Relaxed structures from a DFT study of interstitial N at the intrinsic stacking fault on (111) in Pt (Fm-3m)

They can include metastable forms and reference structures, such as a clean host or a free molecule. Learned potentials proposed many of the starting structures, and made any amorphous part.

A guest at one site (NPt132), relaxed in r2SCAN:
133
Lattice="8.3613 -4.8274 0 0 9.6548 0 0 0 25.1164" pbc="T T T"
Pt 5.575 -3.217 2.241
Pt 1.394 -0.805 2.239
Pt 4.182 -0.805 2.239
Pt 6.967 -0.803 2.24
Pt 0 1.611 2.239
Pt 2.788 1.61 2.234
Pt 5.576 1.611 2.239
Pt 1.393 4.025 2.239
Pt 4.183 4.025 2.239
Pt 6.97 4.025 2.24
Pt 0.001 6.438 2.241
Pt 2.788 6.436 2.24
Pt 6.97 -4.02 4.51
Pt 5.573 -1.607 4.51
Pt 8.359 -1.606 4.507
Pt 1.395 0.806 4.502
Pt 4.181 0.806 4.502
Pt 6.967 0.808 4.51
Pt 2.788 3.219 4.502
Pt 5.579 3.221 4.507
Pt 1.394 5.631 4.51
Pt 4.182 5.631 4.51
Pt 0.004 8.047 4.51
Pt 2.788 8.043 4.507
Pt 6.965 -2.408 6.775
Pt 0.005 0.003 6.771
Pt 2.788 -0.001 6.764
Pt 5.571 0.003 6.771
Pt 8.356 0.002 6.775
Pt 1.392 2.416 6.764
Pt 4.184 2.416 6.764
Pt 6.973 2.419 6.775
Pt 2.788 4.824 6.771
Pt 5.581 4.83 6.775
Pt 1.396 7.237 6.775
Pt 4.18 7.237 6.775
Pt 5.575 -3.217 9.041
Pt 8.354 -3.212 9.024
Pt 4.182 -0.813 9.024
Pt 6.964 -0.801 9.04
Pt 2.788 1.61 9.01
Pt 5.584 1.615 9.024
Pt 1.386 4.029 9.024
Pt 4.19 4.029 9.024
Pt 6.973 4.026 9.04
Pt 0.001 6.438 9.041
Pt 2.788 6.433 9.04
Pt 1.395 8.842 9.024
Pt 2.788 -1.593 11.337
Pt 5.59 -1.614 11.34
Pt 1.365 0.789 11.276
Pt 4.211 0.789 11.276
Pt 6.981 0.796 11.34
Pt 0.014 3.212 11.337
Pt 5.562 3.212 11.337
Pt 8.348 3.214 11.34
Pt 2.788 3.253 11.276
Pt 1.397 5.649 11.34
Pt 4.179 5.649 11.34
Pt 6.956 5.623 11.34
Pt 2.788 1.61 13.441
Pt 5.575 -3.217 13.675
Pt 8.351 -3.212 13.67
Pt 4.182 -0.815 13.67
Pt 6.964 -0.801 13.68
Pt 5.586 1.616 13.67
Pt 1.384 4.031 13.67
Pt 4.192 4.031 13.67
Pt 6.973 4.027 13.68
Pt 0.001 6.438 13.675
Pt 2.788 6.432 13.68
Pt 1.394 8.839 13.67
N 2.788 1.61 15.368
Pt 2.788 -1.575 15.994
Pt 5.637 -1.644 15.999
Pt 1.224 0.708 16.042
Pt 4.352 0.708 16.042
Pt 7.03 0.77 15.999
Pt 0.029 3.203 15.994
Pt 5.547 3.203 15.994
Pt 8.301 3.184 15.999
Pt 2.788 3.416 16.042
Pt 6.907 5.598 15.999
Pt 1.394 5.704 15.999
Pt 4.182 5.704 15.999
Pt 4.19 -2.378 18.273
Pt 6.994 -2.437 18.273
Pt 2.788 0.013 18.278
Pt 5.63 -0.03 18.308
Pt 1.405 2.409 18.278
Pt 4.171 2.409 18.278
Pt 6.943 2.39 18.273
Pt 0.035 4.819 18.273
Pt 5.541 4.819 18.273
Pt 8.308 4.797 18.308
Pt 2.788 4.891 18.308
Pt 1.386 7.277 18.273
Pt 5.575 -3.217 20.541
Pt 2.788 1.61 20.546
Pt 0.001 6.438 20.541
Pt 1.383 -0.799 20.551
Pt 4.193 -0.799 20.551
Pt 6.998 -0.82 20.556
Pt -0.001 1.598 20.551
Pt 5.577 1.598 20.551
Pt 1.405 4.032 20.551
Pt 4.172 4.032 20.551
Pt 6.94 4.007 20.556
Pt 2.788 6.471 20.556
Pt 2.788 -1.599 22.822
Pt 5.58 -1.609 22.819
Pt 1.394 0.805 22.818
Pt 4.182 0.805 22.818
Pt 6.972 0.802 22.819
Pt 0.009 3.215 22.822
Pt 2.788 3.22 22.818
Pt 5.567 3.215 22.822
Pt 8.357 3.218 22.819
Pt 1.396 5.638 22.819
Pt 4.18 5.638 22.819
Pt 6.965 5.629 22.819
Pt 4.182 -2.412 25.087
Pt 6.969 -2.413 25.087
Pt 0.001 0.001 25.087
Pt 2.788 0.002 25.088
Pt 5.575 0.001 25.087
Pt 1.395 2.415 25.088
Pt 4.181 2.415 25.088
Pt 6.968 2.414 25.087
Pt 0.002 4.829 25.087
Pt 2.788 4.828 25.087
Pt 5.575 4.829 25.087
Pt 1.394 7.243 25.087

A guest at one site (NPt132), relaxed in r2SCAN:
133
Lattice="8.3613 -4.8274 0 0 9.6548 0 0 0 25.1164" pbc="T T T"
Pt 5.575 -3.217 2.234
Pt 1.394 -0.804 2.23
Pt 4.182 -0.804 2.23
Pt 6.969 -0.804 2.234
Pt 0 1.61 2.23
Pt 2.788 1.61 2.226
Pt 5.576 1.61 2.23
Pt 1.394 4.024 2.23
Pt 4.182 4.024 2.23
Pt 6.969 4.024 2.234
Pt 0.001 6.437 2.234
Pt 2.788 6.437 2.234
Pt 6.972 -4.018 4.503
Pt 5.57 -1.607 4.503
Pt 8.357 -1.605 4.5
Pt 1.395 0.806 4.49
Pt 4.182 0.806 4.49
Pt 6.965 0.81 4.503
Pt 2.788 3.219 4.49
Pt 5.581 3.223 4.5
Pt 1.393 5.628 4.503
Pt 4.183 5.628 4.503
Pt 0.006 8.048 4.503
Pt 2.788 8.04 4.5
Pt 2.788 -0.003 6.748
Pt 1.391 2.417 6.748
Pt 4.185 2.417 6.748
Pt 6.963 -2.405 6.769
Pt 0.011 0.006 6.767
Pt 5.566 0.006 6.767
Pt 8.353 0.002 6.769
Pt 6.974 2.422 6.769
Pt 2.788 4.817 6.767
Pt 5.585 4.829 6.769
Pt 1.398 7.234 6.769
Pt 4.178 7.234 6.769
Pt 5.575 -3.217 9.026
Pt 1.402 -0.809 9.026
Pt 4.175 -0.809 9.026
Pt 6.966 -0.802 9.032
Pt 0 1.619 9.026
Pt 2.788 1.61 8.996
Pt 5.577 1.619 9.026
Pt 1.387 4.021 9.026
Pt 4.19 4.021 9.026
Pt 6.971 4.025 9.032
Pt 0.001 6.437 9.026
Pt 2.788 6.435 9.032
Pt 5.683 -1.655 11.336
Pt 7.064 0.735 11.336
Pt 8.254 3.172 11.336
Pt 6.874 5.563 11.336
Pt 1.408 5.75 11.336
Pt 4.168 5.75 11.336
Pt 2.788 -1.541 11.355
Pt 1.181 0.682 11.356
Pt 4.396 0.682 11.356
Pt 0.06 3.185 11.355
Pt 5.517 3.185 11.355
Pt 2.788 3.466 11.356
N 2.788 1.61 11.922
Pt 5.575 -3.217 13.684
Pt 8.353 -3.195 13.714
Pt 4.167 -0.823 13.714
Pt 6.939 -0.786 13.691
Pt 5.585 1.632 13.714
Pt 1.371 4.021 13.714
Pt 4.206 4.021 13.714
Pt 6.999 4.041 13.691
Pt 0.001 6.437 13.684
Pt 2.788 6.402 13.691
Pt 1.409 8.832 13.714
Pt 2.788 1.61 13.876
Pt 2.788 -1.608 16.009
Pt 5.584 -1.612 16.002
Pt 6.976 0.8 16.002
Pt 0.002 3.219 16.009
Pt 5.575 3.219 16.009
Pt 8.354 3.215 16.002
Pt 1.396 5.642 16.002
Pt 4.181 5.642 16.002
Pt 6.961 5.628 16.002
Pt 1.377 0.795 16.054
Pt 4.2 0.795 16.054
Pt 2.788 3.24 16.054
Pt 4.185 -2.405 18.269
Pt 6.974 -2.42 18.269
Pt 2.788 0.001 18.292
Pt 5.592 -0.009 18.286
Pt 1.395 2.414 18.292
Pt 4.181 2.414 18.292
Pt 6.964 2.407 18.269
Pt 0.01 4.828 18.269
Pt 2.788 4.848 18.286
Pt 5.567 4.828 18.269
Pt 8.346 4.819 18.286
Pt 1.391 7.25 18.269
Pt 5.575 -3.217 20.537
Pt 1.39 -0.803 20.544
Pt 4.186 -0.803 20.544
Pt 6.978 -0.809 20.543
Pt -0.001 1.606 20.544
Pt 5.577 1.606 20.544
Pt 1.397 4.027 20.544
Pt 4.179 4.027 20.544
Pt 6.96 4.018 20.543
Pt 0.001 6.437 20.537
Pt 2.788 6.448 20.543
Pt 2.788 1.61 20.555
Pt 6.968 -4.023 22.81
Pt 2.788 -1.606 22.811
Pt 5.577 -1.609 22.81
Pt 1.394 0.805 22.815
Pt 4.183 0.805 22.815
Pt 6.97 0.805 22.81
Pt 0.003 3.218 22.811
Pt 2.788 3.22 22.815
Pt 5.574 3.218 22.811
Pt 1.395 5.634 22.81
Pt 4.182 5.634 22.81
Pt 0 8.046 22.81
Pt 4.182 -2.412 25.08
Pt 6.969 -2.413 25.08
Pt -0.001 0 25.079
Pt 2.788 0 25.08
Pt 5.577 0 25.079
Pt 1.394 2.415 25.08
Pt 4.182 2.415 25.08
Pt 6.969 2.414 25.08
Pt 0.002 4.829 25.08
Pt 2.788 4.83 25.079
Pt 5.575 4.829 25.08
Pt 1.394 7.242 25.08

A guest at one site (NPt132), relaxed in r2SCAN:
133
Lattice="8.3613 -4.8274 0 0 9.6548 0 0 0 25.1164" pbc="T T T"
Pt 5.576 -3.217 2.24
Pt 1.395 -0.804 2.239
Pt 4.184 -0.804 2.239
Pt 6.969 -0.803 2.24
Pt 0.001 1.611 2.239
Pt 2.789 1.611 2.239
Pt 5.576 1.611 2.24
Pt 1.395 4.026 2.239
Pt 4.183 4.025 2.24
Pt 6.968 4.023 2.239
Pt 0.002 6.438 2.24
Pt 2.789 6.438 2.24
Pt 6.969 -4.021 4.506
Pt 2.789 -1.608 4.506
Pt 5.577 -1.608 4.511
Pt 1.395 0.806 4.502
Pt 4.183 0.806 4.506
Pt 6.97 0.806 4.51
Pt 0.002 3.22 4.506
Pt 2.789 3.22 4.506
Pt 5.575 3.219 4.511
Pt 1.395 5.634 4.511
Pt 4.182 5.633 4.51
Pt 0.002 8.047 4.506
Pt 4.179 -2.412 6.773
Pt 6.966 -2.41 6.774
Pt 0.002 0.002 6.765
Pt 2.789 0.002 6.765
Pt 5.574 0.004 6.773
Pt 1.395 2.415 6.765
Pt 4.186 2.418 6.774
Pt 6.973 2.416 6.773
Pt 0 4.826 6.773
Pt 2.79 4.826 6.773
Pt 5.578 4.832 6.773
Pt 1.395 7.238 6.774
Pt 5.573 -3.218 9.037
Pt 8.354 -3.212 9.014
Pt 4.189 -0.807 9.031
Pt 6.969 -0.8 9.037
Pt 2.798 1.616 9.014
Pt 5.578 1.61 9.037
Pt 1.395 4.032 9.031
Pt 4.183 4.027 9.037
Pt 6.963 4.021 9.031
Pt 0 6.436 9.037
Pt 2.791 6.436 9.037
Pt 1.395 8.842 9.014
Pt 2.813 -1.591 11.323
Pt 5.611 -1.628 11.336
Pt 1.395 0.806 11.257
Pt 4.18 0.777 11.323
Pt 6.97 0.806 11.331
Pt 0.028 3.232 11.323
Pt 2.762 3.232 11.323
Pt 5.541 3.2 11.336
Pt 8.339 3.237 11.323
Pt 4.182 5.633 11.331
Pt 6.972 5.604 11.323
Pt 1.395 5.674 11.336
Pt 5.477 -3.143 13.671
Pt 8.14 -3.088 13.664
Pt 4.122 -0.768 13.689
Pt 6.856 -0.754 13.671
Pt 3.012 1.74 13.664
Pt 5.675 1.684 13.671
Pt 1.395 3.955 13.689
Pt 4.296 4.074 13.671
Pt 7.03 4.059 13.689
Pt 0.016 6.315 13.671
Pt 2.775 6.315 13.671
Pt 1.395 8.594 13.664
N 1.395 0.806 14.186
Pt 2.799 -1.614 16.013
Pt 5.579 -1.61 15.997
Pt 4.193 0.8 16.013
Pt 6.97 0.806 15.991
Pt 0.002 3.231 16.013
Pt 2.789 3.231 16.013
Pt 5.573 3.218 15.997
Pt 8.353 3.214 16.013
Pt 1.395 5.637 15.997
Pt 4.182 5.633 15.991
Pt 6.959 5.628 16.013
Pt 1.395 0.806 16.14
Pt 4.191 -2.414 18.271
Pt 6.977 -2.416 18.273
Pt 2.8 -0.005 18.327
Pt 5.582 -0.006 18.271
Pt 1.395 2.428 18.327
Pt 4.175 2.411 18.273
Pt 6.961 2.414 18.271
Pt 0.005 4.837 18.271
Pt 2.786 4.837 18.271
Pt 5.57 4.822 18.271
Pt 8.352 4.822 18.327
Pt 1.395 7.251 18.273
Pt 6.978 -0.804 20.54
Pt 5.571 1.604 20.54
Pt 8.36 1.618 20.54
Pt 4.174 4.024 20.54
Pt 2.792 6.446 20.54
Pt 5.581 6.431 20.54
Pt 1.395 -0.805 20.566
Pt 4.201 -0.814 20.559
Pt 0 1.612 20.566
Pt 2.79 1.612 20.566
Pt 1.395 4.046 20.559
Pt 6.951 4.014 20.559
Pt 2.793 -1.607 22.821
Pt 5.584 -1.612 22.82
Pt 1.395 0.806 22.83
Pt 4.184 0.803 22.821
Pt 6.97 0.806 22.813
Pt 0.004 3.223 22.821
Pt 2.787 3.223 22.821
Pt 5.568 3.215 22.82
Pt 8.359 3.22 22.821
Pt 1.395 5.643 22.82
Pt 4.182 5.633 22.813
Pt 6.968 5.63 22.821
Pt 4.182 -2.413 25.086
Pt 6.97 -2.412 25.088
Pt 0.001 0.001 25.091
Pt 2.789 0.001 25.091
Pt 5.576 0.002 25.086
Pt 1.395 2.416 25.091
Pt 4.182 2.415 25.088
Pt 6.969 2.415 25.086
Pt 0.001 4.829 25.086
Pt 2.789 4.829 25.086
Pt 5.575 4.829 25.086
Pt 1.395 7.243 25.088

A guest at one site (NPt132), relaxed in r2SCAN:
133
Lattice="8.3613 -4.8274 0 0 9.6548 0 0 0 25.1164" pbc="T T T"
Pt 5.555 -3.205 2.204
Pt 1.396 -0.804 2.195
Pt 4.176 -0.796 2.224
Pt 6.965 -0.812 2.224
Pt 0.001 1.612 2.195
Pt 2.808 1.622 2.204
Pt 5.584 1.612 2.224
Pt 1.398 4.016 2.224
Pt 4.187 4.032 2.224
Pt 6.967 4.023 2.195
Pt 0.001 6.415 2.204
Pt 2.779 6.439 2.224
Pt 6.946 -4.008 4.431
Pt 1.417 0.819 4.431
Pt 0.001 8.021 4.431
Pt 2.781 -1.604 4.501
Pt 5.566 -1.605 4.498
Pt 4.188 0.813 4.498
Pt 6.971 0.797 4.498
Pt 0.001 3.212 4.501
Pt 2.797 3.222 4.498
Pt 5.581 3.223 4.501
Pt 1.392 5.624 4.498
Pt 4.175 5.64 4.498
Pt 0.001 0.002 6.567
Pt 4.192 -2.418 6.779
Pt 6.971 -2.406 6.775
Pt 2.792 -0.004 6.775
Pt 5.575 0.002 6.772
Pt 1.392 2.421 6.775
Pt 4.171 2.409 6.779
Pt 6.962 2.415 6.775
Pt 0.001 4.841 6.779
Pt 2.788 4.829 6.772
Pt 5.571 4.824 6.775
Pt 1.401 7.242 6.775
N 0.001 0.002 8.491
Pt 5.599 -3.231 9.061
Pt 1.565 -0.902 9.149
Pt 4.242 -0.836 9.062
Pt 6.966 -0.734 9.062
Pt 2.764 1.597 9.061
Pt 5.516 1.574 9.062
Pt 0.001 1.808 9.149
Pt 6.798 3.926 9.149
Pt 4.12 3.992 9.062
Pt 1.396 4.094 9.062
Pt 2.847 6.402 9.062
Pt 0.001 6.466 9.061
Pt 6.98 -4.028 11.387
Pt 2.87 -1.655 11.414
Pt 5.624 -1.617 11.372
Pt 1.383 0.8 11.387
Pt 4.149 0.768 11.372
Pt 6.952 0.853 11.372
Pt 2.738 3.211 11.372
Pt 5.492 3.172 11.414
Pt 0.001 3.315 11.414
Pt 4.214 5.595 11.372
Pt 1.411 5.681 11.372
Pt 0.001 8.06 11.387
Pt 5.558 -3.207 13.708
Pt 1.392 -0.802 13.701
Pt 4.177 -0.791 13.716
Pt 6.96 -0.813 13.716
Pt 0.001 1.608 13.701
Pt 2.805 1.62 13.708
Pt 5.588 1.608 13.716
Pt 1.403 4.015 13.716
Pt 4.186 4.037 13.716
Pt 6.971 4.026 13.701
Pt 0.001 6.418 13.708
Pt 2.775 6.436 13.716
Pt 6.966 -4.02 15.993
Pt 2.783 -1.605 16.001
Pt 5.57 -1.607 16.005
Pt 1.396 0.807 15.993
Pt 4.184 0.81 16.005
Pt 6.97 0.801 16.005
Pt 0.001 3.214 16.001
Pt 2.793 3.22 16.005
Pt 5.58 3.223 16.001
Pt 1.392 5.629 16.005
Pt 4.178 5.637 16.005
Pt 0.001 8.045 15.993
Pt 4.178 -2.41 18.262
Pt 6.967 -2.414 18.258
Pt 0.001 0.002 18.251
Pt 2.786 0.004 18.258
Pt 5.575 0.002 18.262
Pt 1.396 2.413 18.258
Pt 4.184 2.417 18.262
Pt 6.971 2.415 18.258
Pt 0.001 4.825 18.262
Pt 2.788 4.829 18.262
Pt 5.576 4.831 18.258
Pt 1.392 7.243 18.258
Pt 5.573 -3.216 20.524
Pt 1.394 -0.803 20.519
Pt 4.181 -0.802 20.525
Pt 6.968 -0.804 20.525
Pt 0.001 1.61 20.519
Pt 2.789 1.612 20.524
Pt 5.576 1.611 20.525
Pt 1.395 4.023 20.525
Pt 4.182 4.025 20.525
Pt 6.969 4.025 20.519
Pt 0.001 6.436 20.524
Pt 2.787 6.438 20.525
Pt 6.967 -4.021 22.787
Pt 2.786 -1.607 22.792
Pt 5.574 -1.607 22.795
Pt 1.395 0.807 22.787
Pt 4.183 0.807 22.795
Pt 6.968 0.805 22.795
Pt 0.001 3.218 22.792
Pt 2.789 3.221 22.795
Pt 5.577 3.221 22.792
Pt 1.394 5.632 22.795
Pt 4.18 5.634 22.795
Pt 0.001 8.046 22.787
Pt 0.001 0.002 25.046
Pt 4.172 -2.407 25.061
Pt 6.964 -2.412 25.059
Pt 2.79 0.005 25.059
Pt 5.575 0.002 25.068
Pt 1.399 2.415 25.059
Pt 4.191 2.421 25.061
Pt 6.971 2.411 25.059
Pt 0.001 4.818 25.061
Pt 2.788 4.829 25.068
Pt 5.573 4.833 25.059
Pt 1.392 7.239 25.059

A guest at one site (NPt132), relaxed in r2SCAN:
133
Lattice="8.3613 -4.8274 0 0 9.6548 0 0 0 25.1164" pbc="T T T"
Pt 8.188 -3.117 2.175
Pt 4.157 -0.79 2.24
Pt 6.91 -0.767 2.235
Pt 8.359 1.542 2.235
Pt 5.635 1.642 2.235
Pt 2.961 1.71 2.175
Pt 1.394 3.996 2.24
Pt 6.992 4.038 2.24
Pt 4.239 4.06 2.235
Pt 2.79 6.369 2.235
Pt 5.514 6.47 2.235
Pt 1.394 8.651 2.175
N 1.394 0.806 2.824
Pt 6.961 -4.019 4.542
Pt 5.568 -1.604 4.531
Pt 8.356 -1.603 4.542
Pt 4.188 0.808 4.542
Pt 6.968 0.806 4.535
Pt 2.793 3.224 4.542
Pt 5.581 3.223 4.531
Pt 8.36 3.212 4.542
Pt 1.394 5.625 4.531
Pt 4.181 5.633 4.535
Pt 2.788 8.04 4.542
Pt 1.394 0.806 4.749
Pt 4.191 -2.416 6.813
Pt 6.974 -2.416 6.813
Pt 5.582 -0.006 6.813
Pt 4.174 2.411 6.813
Pt 6.957 2.412 6.813
Pt 0.003 4.839 6.813
Pt 2.785 4.839 6.813
Pt 5.566 4.821 6.813
Pt 1.394 7.249 6.813
Pt 2.81 -0.012 6.883
Pt 1.394 2.441 6.883
Pt 8.339 4.815 6.883
Pt 8.359 -3.216 9.109
Pt 4.202 -0.816 9.098
Pt 6.978 -0.805 9.077
Pt 2.789 1.611 9.109
Pt 5.568 1.602 9.077
Pt 8.357 1.619 9.077
Pt 1.394 4.049 9.098
Pt 4.171 4.023 9.077
Pt 6.946 4.011 9.098
Pt 2.791 6.447 9.077
Pt 5.58 6.429 9.077
Pt 1.394 8.849 9.109
Pt 2.793 -1.608 11.382
Pt 5.585 -1.614 11.38
Pt 1.394 0.806 11.396
Pt 4.183 0.801 11.382
Pt 6.968 0.806 11.371
Pt 0.003 3.224 11.382
Pt 2.784 3.224 11.382
Pt 5.564 3.213 11.38
Pt 8.356 3.219 11.382
Pt 1.394 5.645 11.38
Pt 4.181 5.633 11.371
Pt 6.965 5.628 11.382
Pt 5.573 -3.217 13.701
Pt 8.36 -3.216 13.705
Pt 1.394 -0.806 13.705
Pt 4.18 -0.803 13.702
Pt 6.966 -0.802 13.701
Pt 2.789 1.611 13.705
Pt 5.576 1.611 13.701
Pt 1.394 4.023 13.702
Pt 4.182 4.025 13.701
Pt 6.969 4.024 13.702
Pt 0 6.436 13.701
Pt 2.787 6.436 13.701
Pt 6.967 -4.021 15.992
Pt 2.787 -1.609 15.992
Pt 5.573 -1.607 15.991
Pt 8.36 -1.608 15.992
Pt 1.394 0.806 15.992
Pt 4.182 0.807 15.992
Pt 6.968 0.806 15.992
Pt 2.789 3.22 15.992
Pt 5.576 3.22 15.991
Pt 1.394 5.631 15.991
Pt 4.181 5.633 15.992
Pt 0.001 8.045 15.992
Pt 0.001 0.002 18.248
Pt 2.786 0.002 18.248
Pt 1.394 2.414 18.248
Pt 4.18 -2.412 18.25
Pt 6.967 -2.412 18.25
Pt 5.574 0.002 18.25
Pt 4.182 2.415 18.25
Pt 6.969 2.415 18.25
Pt 0 4.827 18.25
Pt 2.788 4.827 18.25
Pt 5.575 4.829 18.25
Pt 1.394 7.241 18.25
Pt 5.571 -3.214 20.515
Pt 1.394 -0.804 20.514
Pt 4.173 -0.799 20.511
Pt 6.963 -0.802 20.515
Pt 0 1.611 20.514
Pt 2.788 1.611 20.514
Pt 5.578 1.614 20.515
Pt 1.394 4.015 20.511
Pt 4.186 4.025 20.515
Pt 6.975 4.028 20.511
Pt 0.002 6.433 20.515
Pt 2.786 6.433 20.515
Pt 6.967 -4.011 22.782
Pt 5.549 -1.593 22.778
Pt 8.351 -1.613 22.782
Pt 1.394 0.806 22.787
Pt 4.182 0.817 22.782
Pt 6.968 0.806 22.792
Pt 2.797 3.215 22.782
Pt 5.6 3.234 22.778
Pt 1.394 5.603 22.778
Pt 4.181 5.633 22.792
Pt 0.009 8.04 22.782
Pt 2.778 8.04 22.782
Pt 6.91 -2.379 25.029
Pt 4.239 2.448 25.029
Pt 1.394 7.175 25.029
Pt 0.007 0.005 25.057
Pt 2.78 0.005 25.057
Pt 5.55 0.026 25.065
Pt 8.352 -0.032 25.065
Pt 1.394 2.406 25.057
Pt 7.001 2.423 25.065
Pt 2.796 4.795 25.065
Pt 5.598 4.853 25.065
Pt 4.148 7.251 25.065
